Relaxed crystal structures

Cu4Hf3O8 (R-3m), relaxed in r2SCAN:
{"group": "R-3m", "cell": {"a": 6.488, "c": 17.174}, "sites": [["Cu", "3a", 0, 0, 0], ["Cu", "9e", 0.5, 0, 0], ["Hf", "9d", 0.5, 0, 0.5], ["O", "6c", 0, 0, 0.1055], ["O", "18h", 0.5178, 0.4822, 0.1055]]}

Hf15OsO32 (P1), relaxed in r2SCAN:
{"group": "P1", "cell": {"a": 6.696, "b": 7.957, "c": 10.33, "alpha": 89.88, "beta": 90.18, "gamma": 91.93}, "sites": [["Os", "1a", 0.2401, 0.0413, 0.0207], ["Hf", "1a", 0.2421, 0.0345, 0.5211], ["Hf", "1a", 0.7425, 0.5333, 0.021], ["Hf", "1a", 0.7425, 0.534, 0.521], ["Hf", "1a", 0.008, 0.7195, 0.2691], ["Hf", "1a", 0.0123, 0.7174, 0.772], ["Hf", "1a", 0.5057, 0.2151, 0.2704], ["Hf", "1a", 0.5059, 0.2129, 0.7742], ["Hf", "1a", 0.7567, 0.9642, 0.4786], ["Hf", "1a", 0.7584, 0.9638, 0.9796], ["Hf", "1a", 0.2577, 0.4666, 0.4794], ["Hf", "1a", 0.2576, 0.4643, 0.979], ["Hf", "1a", 0.4865, 0.7842, 0.2264], ["Hf", "1a", 0.4934, 0.7841, 0.7297], ["Hf", "1a", 0.9931, 0.2843, 0.23], ["Hf", "1a", 0.9906, 0.2833, 0.7288], ["O", "1a", 0.2065, 0.8612, 0.1637], ["O", "1a", 0.2082, 0.862, 0.6656], ["O", "1a", 0.7087, 0.3564, 0.1629], ["O", "1a", 0.7062, 0.3597, 0.6659], ["O", "1a", 0.0429, 0.8876, 0.417], ["O", "1a", 0.0533, 0.8913, 0.9187], ["O", "1a", 0.543, 0.388, 0.4147], ["O", "1a", 0.5438, 0.3905, 0.914], ["O", "1a", 0.7917, 0.1347, 0.3311], ["O", "1a", 0.7935, 0.1371, 0.8363], ["O", "1a", 0.2919, 0.6386, 0.3331], ["O", "1a", 0.2948, 0.6363, 0.8328], ["O", "1a", 0.4578, 0.6082, 0.0845], ["O", "1a", 0.4572, 0.6126, 0.5833], ["O", "1a", 0.9689, 0.1047, 0.0865], ["O", "1a", 0.9562, 0.112, 0.5834], ["O", "1a", 0.4623, 0.9852, 0.3778], ["O", "1a", 0.462, 0.98, 0.8803], ["O", "1a", 0.9631, 0.484, 0.3783], ["O", "1a", 0.9645, 0.4834, 0.8785], ["O", "1a", 0.7826, 0.7681, 0.1283], ["O", "1a", 0.7874, 0.765, 0.6293], ["O", "1a", 0.287, 0.2677, 0.1264], ["O", "1a", 0.2858, 0.2657, 0.6302], ["O", "1a", 0.5248, 0.02, 0.1157], ["O", "1a", 0.537, 0.0151, 0.6219], ["O", "1a", 0.0355, 0.5154, 0.1216], ["O", "1a", 0.0367, 0.516, 0.6219], ["O", "1a", 0.7122, 0.7346, 0.3706], ["O", "1a", 0.7206, 0.7378, 0.872], ["O", "1a", 0.2133, 0.2348, 0.3713], ["O", "1a", 0.2137, 0.229, 0.8733]]}
